Relaxed structures: Pnma CoB(210) on Fm-3m Cu(100)

2 cells of CoB(210) on 9 of Cu(100), with [1-20] along [011]; the film is strained by −2.4% and −4.7% in the plane and +3.0% along its normal. The learned potential PET-MAD placed the film on the substrate, for up to three pairs of terminations. DFT then relaxed up to 6 Å on each side of the interface, with the rest of the substrate held and the rest of the film rigid, and the same atoms of each slab alone.

The interface (48 B, 48 Co and 63 Cu atoms), relaxed in r2SCAN+rVV10:
159
Lattice="7.5718 0 0 0 7.5718 0 0 0 38.4" pbc="T T F"
Cu 0 2.523 7.688
Cu 2.524 2.523 7.688
Cu 5.048 2.523 7.688
Cu 0 5.047 7.688
Cu 2.524 5.047 7.688
Cu 5.048 5.047 7.688
Cu 0 7.57 7.688
Cu 2.524 7.57 7.688
Cu 5.048 7.57 7.688
Cu 1.261 1.261 9.406
Cu 3.785 1.261 9.406
Cu 6.309 1.261 9.406
Cu 1.261 3.784 9.406
Cu 3.785 3.784 9.406
Cu 6.309 3.784 9.406
Cu 1.261 6.308 9.406
Cu 3.785 6.308 9.406
Cu 6.309 6.308 9.406
Cu 0.001 0.001 11.184
Cu 2.525 0.001 11.184
Cu 5.048 0.001 11.184
Cu 0.001 2.525 11.184
Cu 2.525 2.525 11.184
Cu 5.048 2.525 11.184
Cu 0.001 5.049 11.184
Cu 2.525 5.049 11.184
Cu 5.048 5.049 11.184
Cu 1.262 1.262 12.938
Cu 3.786 1.262 12.938
Cu 6.31 1.262 12.938
Cu 1.262 3.786 12.938
Cu 3.786 3.786 12.938
Cu 6.31 3.786 12.938
Cu 1.262 6.31 12.938
Cu 3.786 6.31 12.938
Cu 6.31 6.31 12.938
Cu 0.012 2.531 14.72
Cu 2.516 2.523 14.718
Cu 5.044 2.521 14.707
Cu 0 5.055 14.703
Cu 2.509 5.061 14.722
Cu 5.02 5.051 14.701
Cu 0.037 7.566 14.7
Cu 2.537 7.556 14.726
Cu 5.065 7.558 14.684
Cu 3.836 1.221 16.423
Cu 6.382 1.213 16.424
Cu 6.242 3.82 16.422
Cu 6.318 6.314 16.442
Cu 1.31 1.254 16.521
Cu 1.228 3.821 16.494
Cu 3.713 3.801 16.499
Cu 1.26 6.335 16.524
Cu 3.834 6.278 16.528
Cu 5.067 2.456 18.076
Cu 2.537 2.49 18.244
Cu 7.485 2.578 18.157
Cu 7.336 5.056 18.221
Cu 2.826 0.027 18.282
Cu 5.362 7.55 18.297
Cu 4.834 4.931 18.432
Cu 2.319 5.125 18.354
Cu 0.312 0.039 18.479
B 6.078 1.984 19.932
B 6.081 5.833 19.927
B 2.255 6.676 20.05
Co 4.241 2.939 20.213
B 2.263 2.952 20.166
Co 4.237 6.691 20.233
Co 0.517 2.001 20.317
Co 0.511 5.809 20.323
Co 6.504 3.885 20.477
Co 6.489 0.106 20.605
Co 2.712 1.04 20.636
B 4.726 1.044 20.629
B 0.946 0.123 20.728
B 0.93 3.912 20.733
Co 2.72 4.815 20.731
B 4.744 4.816 20.683
B 3.869 1.994 22.016
B 0.059 2.962 22.022
Co 5.869 2.016 22.135
B 3.887 5.779 22.065
Co 5.879 5.778 22.125
B 0.079 6.745 22.064
Co 2.078 2.921 22.243
Co 2.085 6.724 22.206
Co 4.332 0.113 22.621
Co 4.327 3.895 22.634
Co 0.525 1.044 22.656
Co 0.525 4.832 22.651
B 6.323 0.116 22.771
B 2.552 1.037 22.794
B 6.324 3.896 22.764
B 2.547 4.826 22.813
B 5.444 2.942 24.041
B 5.442 6.729 24.04
B 1.658 1.997 24.064
B 1.656 5.79 24.061
Co 3.676 1.999 24.215
Co 7.451 2.947 24.212
Co 3.676 5.788 24.218
Co 7.45 6.733 24.213
Co 2.108 0.101 24.648
Co 5.905 1.056 24.642
Co 2.108 3.887 24.648
Co 5.905 4.841 24.642
B 4.12 0.107 24.805
B 0.346 1.058 24.809
B 4.12 3.892 24.805
B 0.346 4.844 24.809
B 7.01 2.001 26.064
B 3.233 2.951 26.068
B 7.01 5.787 26.064
B 3.233 6.736 26.068
Co 1.448 2.001 26.232
Co 5.245 2.955 26.225
Co 1.448 5.787 26.232
Co 5.245 6.741 26.225
Co 7.477 0.104 26.658
Co 3.693 1.064 26.656
Co 7.477 3.89 26.658
Co 3.693 4.85 26.656
B 1.913 0.111 26.802
B 5.699 1.056 26.803
B 1.913 3.897 26.802
B 5.699 4.842 26.803
B 4.839 2.009 28.086
B 1.053 2.947 28.087
B 4.839 5.795 28.086
B 1.053 6.733 28.087
Co 6.842 2.009 28.197
Co 3.057 2.944 28.196
Co 6.842 5.795 28.197
Co 3.057 6.73 28.196
Co 5.306 0.112 28.645
Co 1.521 1.056 28.646
Co 5.306 3.898 28.645
Co 1.521 4.842 28.646
B 7.295 0.103 28.81
B 3.509 1.065 28.811
B 7.295 3.889 28.81
B 3.509 4.85 28.811
B 2.682 2.019 30.241
Co 4.7 2.018 30.184
Co 0.914 2.935 30.184
B 6.468 2.934 30.241
B 2.682 5.805 30.241
Co 4.7 5.804 30.184
Co 0.914 6.721 30.184
B 6.468 6.72 30.241
Co 3.154 0.14 30.527
Co 6.94 1.027 30.528
Co 3.154 3.925 30.527
Co 6.94 4.813 30.528
B 5.117 0.153 30.777
B 1.331 1.015 30.779
B 5.117 3.939 30.777
B 1.331 4.801 30.779

The strained slab of Pnma CoB(210) alone (48 B and 48 Co atoms), relaxed in r2SCAN+rVV10:
96
Lattice="7.5718 0 0 0 7.5718 0 0 0 24" pbc="T T F"
B 6.1 2.034 6.656
B 2.314 2.91 6.657
B 6.1 5.819 6.656
B 2.314 6.696 6.657
Co 0.505 2.035 6.866
Co 4.291 2.908 6.867
Co 0.505 5.821 6.866
Co 4.291 6.694 6.867
B 0.97 0.126 7.169
Co 6.528 0.12 7.214
Co 2.743 1.038 7.215
B 4.755 1.031 7.169
B 0.97 3.912 7.169
Co 6.528 3.906 7.214
Co 2.743 4.824 7.215
B 4.755 4.817 7.169
B 3.911 1.998 8.603
B 0.126 2.945 8.601
B 3.911 5.784 8.603
B 0.126 6.731 8.601
Co 5.903 2.012 8.759
Co 2.118 2.932 8.761
Co 5.903 5.798 8.759
Co 2.118 6.718 8.761
Co 4.365 0.12 9.2
Co 0.58 1.038 9.198
Co 4.365 3.906 9.2
Co 0.58 4.824 9.198
B 6.37 0.119 9.341
B 2.584 1.038 9.344
B 6.37 3.905 9.341
B 2.584 4.824 9.344
B 1.697 1.997 10.62
B 5.482 2.947 10.621
B 1.697 5.783 10.62
B 5.482 6.733 10.621
Co 3.71 1.999 10.772
Co 7.498 2.945 10.768
Co 3.711 5.785 10.772
Co 7.498 6.731 10.768
Co 2.147 0.1 11.211
Co 5.944 1.055 11.205
Co 2.147 3.886 11.211
Co 5.944 4.841 11.205
B 4.16 0.106 11.369
B 0.385 1.057 11.373
B 4.16 3.892 11.369
B 0.385 4.843 11.373
B 7.049 2 12.628
B 3.272 2.95 12.632
B 7.049 5.786 12.628
B 3.272 6.736 12.632
Co 1.487 2 12.796
Co 5.285 2.954 12.789
Co 1.487 5.786 12.796
Co 5.285 6.74 12.789
Co 7.516 0.103 13.221
Co 3.732 1.063 13.22
Co 7.516 3.889 13.221
Co 3.732 4.849 13.22
B 1.953 0.11 13.366
B 5.738 1.055 13.367
B 1.953 3.896 13.366
B 5.738 4.841 13.367
B 4.878 2.008 14.65
B 4.878 5.794 14.65
B 1.092 2.946 14.651
B 1.092 6.732 14.651
Co 6.881 2.008 14.761
Co 3.097 2.943 14.76
Co 6.881 5.794 14.761
Co 3.097 6.729 14.76
Co 5.345 0.111 15.209
Co 1.56 1.055 15.209
Co 5.345 3.897 15.209
Co 1.56 4.841 15.209
B 7.335 0.102 15.374
B 3.549 1.064 15.375
B 7.335 3.888 15.374
B 3.549 4.849 15.375
Co 4.739 2.017 16.748
Co 0.953 2.934 16.748
Co 4.739 5.803 16.748
Co 0.953 6.72 16.748
B 2.722 2.018 16.805
B 6.508 2.934 16.805
B 2.722 5.804 16.805
B 6.508 6.719 16.805
Co 3.194 0.139 17.091
Co 6.979 1.026 17.091
Co 3.194 3.925 17.091
Co 6.979 4.812 17.091
B 5.156 0.152 17.341
B 1.37 1.014 17.342
B 5.156 3.938 17.341
B 1.37 4.8 17.342
